Relaxed surfaces of C13N5H13S7O (P-1)

Miller indices refer to the conventional cell with roughly a = 4.7 Å, b = 5.6 Å, c = 39.7 Å, alpha = 78.5°, beta = 104.4°, gamma = 105.7°. A slab's termination, or an adsorbate's site, needn't be the most stable one. Unless it was free, the lattice is the bulk crystal's, which may come from another functional.

A (001) slab (26 C, 26 H, 10 N, 2 O and 14 S atoms), relaxed in r2SCAN+rVV10 with the first 58 atoms held:
78
Lattice="4.6443 0 0 -1.4947 5.3665 0 0 0 49.8677" pbc="T T F"
S 2.018 2.62 11.136
N 2.257 5.033 12.014
C 1.626 3.892 12.231
H 1.28 0.522 13.289
S 0.503 3.613 13.518
C 0.235 5.311 14.097
H 2.686 0.366 14.414
S -0.877 5.139 15.523
H 0.855 2.154 15.898
C 1.077 1.257 16.476
H 2.139 1.239 16.733
S 0.087 1.277 17.981
H 0.886 4.666 17.983
H -0.445 3.935 18.87
C 0.341 4.687 18.927
C 1.287 0.701 19.215
H 2.083 1.443 19.294
H 0.724 0.703 20.151
S 1.557 4.168 20.173
H -0.323 2.887 20.937
C 0.493 3.433 21.419
H 1.108 2.75 22.01
S -0.191 4.703 22.523
H 3.693 1.599 22.874
C 3.463 3.691 23.546
C 3.255 2.315 23.551
C 2.357 2.094 24.627
N 2.751 4.284 24.574
H 2.651 5.28 24.698
H 1.758 0.117 25.17
C 2.052 3.303 25.24
N 1.658 1.113 25.294
C 0.946 1.706 26.322
C 1.155 3.082 26.317
H 0.716 3.798 26.994
S -0.044 0.694 27.345
H 3.301 2.647 27.858
C 3.916 1.964 28.449
H 0.088 2.51 28.931
S 2.852 1.229 29.694
H -0.959 4.694 29.716
H 2.326 3.954 30.574
C 3.122 4.696 30.652
C 4.068 0.71 30.94
H 0.211 1.462 30.997
H 3.523 0.731 31.885
S -0.322 4.12 31.887
H 2.27 4.158 33.135
C 3.332 4.14 33.392
H 3.554 3.243 33.969
S 0.642 0.258 34.344
H 1.724 5.031 35.454
C 4.174 0.086 35.771
S 3.907 1.783 36.35
H 3.13 4.875 36.579
C 2.784 1.504 37.636
N 2.152 0.364 37.854
S 2.391 2.777 38.732
H 1.744 4.036 6.771
N 0.61 2.341 7
O 3.708 0.697 7.084
C 0.928 3.54 7.287
C 4.164 1.704 7.591
S 0.198 4.605 8.484
N 3.613 2.182 8.775
C -0.827 3.384 9.197
C 3.087 3.769 10.395
N 3.091 4.946 10.956
N 1.318 0.45 38.912
C 1.323 1.628 39.472
C 0.592 2.013 40.671
N 0.796 3.215 41.093
S 4.212 0.792 41.384
C 0.246 3.693 42.277
C 3.482 1.857 42.58
O 0.702 4.7 42.783
N -0.845 3.056 42.867
H 2.666 1.361 43.096

A (011) slab (52 C, 52 H, 20 N, 4 O and 28 S atoms), relaxed in r2SCAN+rVV10 with the first 92 atoms held:
156
Lattice="4.6443 0 0 -0.6299 37.8571 0 0 0 28.6186" pbc="T T F"
C 1.727 0.306 11.021
N 2.997 16.14 11.105
C 2.625 1.382 11.243
N 0.014 17.891 11.251
H 3.473 33.859 11.436
S 1.388 13.797 11.553
H 2.041 34.932 11.574
H 0.478 2.923 11.679
S 1.132 24.058 11.699
H 3.691 3.996 11.817
N 2.506 19.964 12.001
C -0.105 36.473 12.009
N 4.167 21.715 12.148
H 2.294 28.82 12.167
C 0.793 37.549 12.231
C 3.197 15.726 12.311
C 4.508 3.514 12.362
S -0.127 11.415 12.546
C 0.332 17.61 12.457
C 2.834 1.387 12.619
C 3.607 20.54 12.627
C 2.459 14.534 12.701
H -0.544 35.795 12.724
C 0.996 12.701 12.825
H 3.569 6.062 12.865
H 1.158 18.132 12.932
H 1.066 32.215 12.879
S 3.063 30.903 13.045
S 0.927 4.759 13.097
C 2.072 29.398 13.064
H 1.011 29.654 13.082
N 2.121 0.358 13.212
S 4.226 16.443 13.524
S 3.824 2.409 13.631
C 4.355 6.005 13.617
H 0.257 6.949 13.596
O 4.071 20.023 13.629
C 1.862 32.137 13.621
H 2.426 33.073 13.62
H 1.87 26.21 13.798
N 2.463 13.974 13.879
N 1.627 12.918 13.966
H 0.464 27.335 13.954
S 3.137 9.408 14.071
H 2.021 0.234 14.207
C 4.25 10.835 14.243
C 1.419 27.018 14.376
H 3.648 37.619 14.411
S 2.532 28.444 14.548
H 0.561 10.518 14.665
N 3.206 23.879 14.74
N 4.042 24.935 14.653
H 3.799 11.643 14.82
H 3.244 4.78 14.999
C 3.807 5.716 14.998
O 1.598 17.83 14.99
H 0.768 30.904 15.022
C 1.314 31.848 15.001
S 1.846 35.444 14.987
S 1.443 21.41 15.095
N 3.548 37.495 15.407
H 0.014 8.199 15.537
S 0.098 33.094 15.521
S 2.607 6.95 15.573
C 3.597 8.455 15.554
H -0.041 5.637 15.74
H -0.133 19.721 15.687
C 0.029 25.152 15.793
H 2.1 31.791 15.754
H 1.569 2.057 15.894
C 3.21 23.319 15.918
C 2.062 17.312 15.992
C 2.836 36.466 16
S 1.152 26.438 16.073
C 0.692 20.242 16.162
C 2.472 22.127 16.308
C 1.162 34.339 16.257
C 0.232 0.304 16.388
H 3.375 9.032 16.452
N 1.502 16.138 16.471
C 1.13 1.38 16.61
N 3.164 17.889 16.617
H 1.978 33.857 16.802
S -0.107 13.795 16.919
H 0.547 34.93 16.94
H 3.628 2.921 17.045
S -0.363 24.056 17.066
H 2.197 3.994 17.183
N 1.011 19.962 17.368
C 3.045 36.471 17.376
N 2.672 21.713 17.514
C 3.942 37.547 17.597
H 3.771 28.746 6.836
H 2.483 32.207 7.47
S -0.153 30.894 7.561
C 3.537 29.373 7.696
H 2.47 29.606 7.699
H 3.878 33.071 8.14
C 3.313 32.138 8.174
H 3.367 26.263 8.433
H 1.945 27.355 8.654
C 2.915 27.044 9.046
H 0.564 37.556 9.057
S 3.996 28.494 9.227
N 0.139 23.83 9.343
N 0.966 24.893 9.266
O 3.095 17.835 9.614
H 2.276 30.914 9.627
C 2.812 31.863 9.579
S 3.332 35.459 9.624
S 3.1 21.283 9.687
N 0.378 37.513 10.044
S 1.601 33.097 10.142
H 1.444 19.642 10.286
H 3.626 31.815 10.302
C 1.561 25.133 10.424
H 3.097 2.031 10.526
C 0.112 23.289 10.531
C 3.556 17.316 10.61
C -0.324 36.477 10.636
S 2.679 26.415 10.728
C 2.26 20.181 10.766
C 4.03 22.095 10.924
C 2.658 34.343 10.887
C 3.011 3.509 17.731
C 1.639 15.758 17.694
S 2.99 11.437 17.891
C 3.409 17.672 17.853
C 1.349 1.376 17.982
C 2.113 20.537 18.009
C 0.913 14.564 18.087
H 2.572 35.822 18.093
C 4.109 12.72 18.195
H 2.043 6.038 18.316
H 4.225 18.21 18.333
S 4.068 4.756 18.477
N 0.647 0.34 18.575
S 2.57 16.57 18.932
S 2.338 2.394 18.995
C 2.857 5.99 19.04
H 3.393 6.938 18.992
O 2.574 20.018 19.005
N 0.885 14.023 19.275
S 1.673 9.359 19.392
N 0.059 12.96 19.352
H 0.461 0.297 19.561
C 2.755 10.809 19.573
H 3.725 10.498 19.965
H 2.303 11.589 20.185
C 2.357 5.715 20.444
H 1.791 4.782 20.478
H 3.199 8.247 20.92
C 2.133 8.48 20.922
H 3.187 5.646 21.149
S 1.177 6.959 21.057
H 1.898 9.107 21.783

A (012) slab (52 C, 52 H, 20 N, 4 O and 28 S atoms), relaxed in r2SCAN+rVV10 with the first 82 atoms held:
156
Lattice="4.6443 0 0 -2.1247 38.2334 0 0 0 27.886" pbc="T T F"
N 1.711 25.207 11.017
C -0.333 35.777 11.051
C 3.013 4.71 11.521
N 0.969 15.28 11.555
H -0.948 36.458 11.645
H 2.074 7.304 11.662
S -0.052 22.813 11.715
H 0.483 35.376 11.659
N 0.132 14.246 11.79
C 4.572 0.908 11.928
C -1.466 26.615 11.882
C 1.55 38.045 11.859
S -0.343 27.928 11.978
C 1.339 2.64 12.074
S 4.077 6.046 12.075
O 0.103 19.254 12.114
H 3.406 8.285 12.261
C 1.715 24.818 12.262
C 2.861 7.352 12.415
S 1.643 10.786 12.386
C 2.755 12.223 12.356
H 3.016 21.223 12.539
H 1.111 37.474 12.663
N 0.626 1.705 12.806
H 3.711 11.968 12.818
H 2.305 13.104 12.815
C 0.977 23.693 12.816
S 2.329 3.795 12.933
C -0.802 21.806 12.936
H -0.695 30.49 13.09
C 0.567 18.882 13.179
S 2.786 25.709 13.295
H 2.721 33.951 13.318
N 1.669 19.54 13.717
S 0.073 32.675 13.667
H 0.527 1.722 13.809
C 2.312 7.26 13.822
N 0.007 17.786 13.818
C -0.917 31.187 13.897
H 2.665 31.444 13.879
H -0.564 34.904 13.932
H 1.749 6.334 13.954
H 3.164 9.794 14.007
C 2.102 10.051 13.989
H 2.783 1.283 14.077
N 1.178 23.452 14.068
C -1.127 33.978 14.064
S 1.112 8.563 14.219
N -0.484 21.698 14.169
H 3.108 7.287 14.568
S 3.043 15.529 14.59
C 0.618 22.356 14.707
H 1.88 10.748 14.796
C 1.987 19.432 14.95
S -1.144 37.443 14.953
N 2.683 1.3 15.08
C 0.208 17.545 15.07
H -1.12 28.134 15.071
H 2.119 29.27 15.068
H 0.074 3.764 15.223
H 2.813 20.015 15.347
C -1.57 29.015 15.53
S -0.458 30.452 15.5
C -1.676 33.886 15.471
C -0.53 16.42 15.624
H 2.423 32.953 15.625
C 1.971 0.365 15.812
O 1.082 21.984 15.772
S 1.753 35.192 15.811
S 1.528 13.31 15.908
C 3.382 2.097 15.958
C 4.279 3.193 16.027
C 2.651 14.622 16.004
N 1.053 26.992 16.096
H 2.133 4.78 16.241
H 0.702 5.862 16.227
S 1.237 18.425 16.171
H -0.889 33.934 16.224
N 0.216 25.958 16.331
C -1.828 36.528 16.365
C 1.518 5.461 16.835
N -0.526 16.031 16.869
O 1.794 18.333 6.744
C 2.287 17.917 7.758
H 0.748 29.68 7.785
H -0.522 33.206 7.956
S 1.479 31.902 8.219
N 3.439 18.509 8.303
N 1.734 16.804 8.415
H -0.551 30.654 8.521
H 0.88 34.14 8.507
C 0.515 30.418 8.552
C 0.308 33.223 8.663
H 4.346 0.468 8.785
S 0.006 14.661 9.254
C -0.973 18.484 9.548
S 0.34 36.706 9.642
C 1.809 16.674 9.691
H 0.317 27.439 9.723
N 4.16 0.562 9.768
H -1.096 28.562 9.797
H 1.604 2.977 9.913
H -0.113 19.001 9.966
C -0.192 33.14 10.093
C -0.124 28.303 10.22
S 0.969 29.756 10.19
C 1.03 15.6 10.289
H -0.735 32.209 10.265
S -1.396 34.443 10.488
C 1.331 37.855 10.5
C 0.234 1.343 10.646
S 3.061 12.515 10.595
C 1.131 2.436 10.714
C -0.454 13.819 10.687
S 2.748 17.648 10.806
N 2.544 26.237 10.782
H 0.622 33.181 10.816
H 3.634 4.028 10.938
H 2.199 5.107 10.911
H 2.196 37.21 16.948
H -1.014 36.131 16.975
H 0.563 8.057 17.07
N 3.285 15 17.104
S 3.082 23.59 17.08
C 2.178 0.569 17.172
C 3.076 1.662 17.24
C 1.639 27.419 17.199
S 2.769 28.722 17.291
C -0.146 3.383 17.386
S 2.581 6.795 17.398
H 1.92 9.029 17.621
C 0.155 25.638 17.597
S 0.216 11.482 17.696
C 1.309 12.935 17.666
C 1.377 8.098 17.793
H 1.298 22.237 17.92
H 1.706 0.028 17.973
N 3.794 2.442 18.118
H 2.281 12.676 18.089
S 0.845 4.532 18.244
H 0.868 13.799 18.163
C -0.624 24.564 18.195
C 2.158 22.754 18.338
S 1.179 26.577 18.632
H 3.608 2.537 19.101
C 0.877 8.015 19.223
C 0.67 10.82 19.334
H 0.305 7.098 19.379
H 1.736 10.584 19.365
N -0.549 24.434 19.471
N 2.39 22.729 19.583
S -0.294 9.336 19.667
H 1.707 8.032 19.93
H 0.437 11.558 20.101
C -1.102 23.321 20.128
O -0.609 22.905 21.142
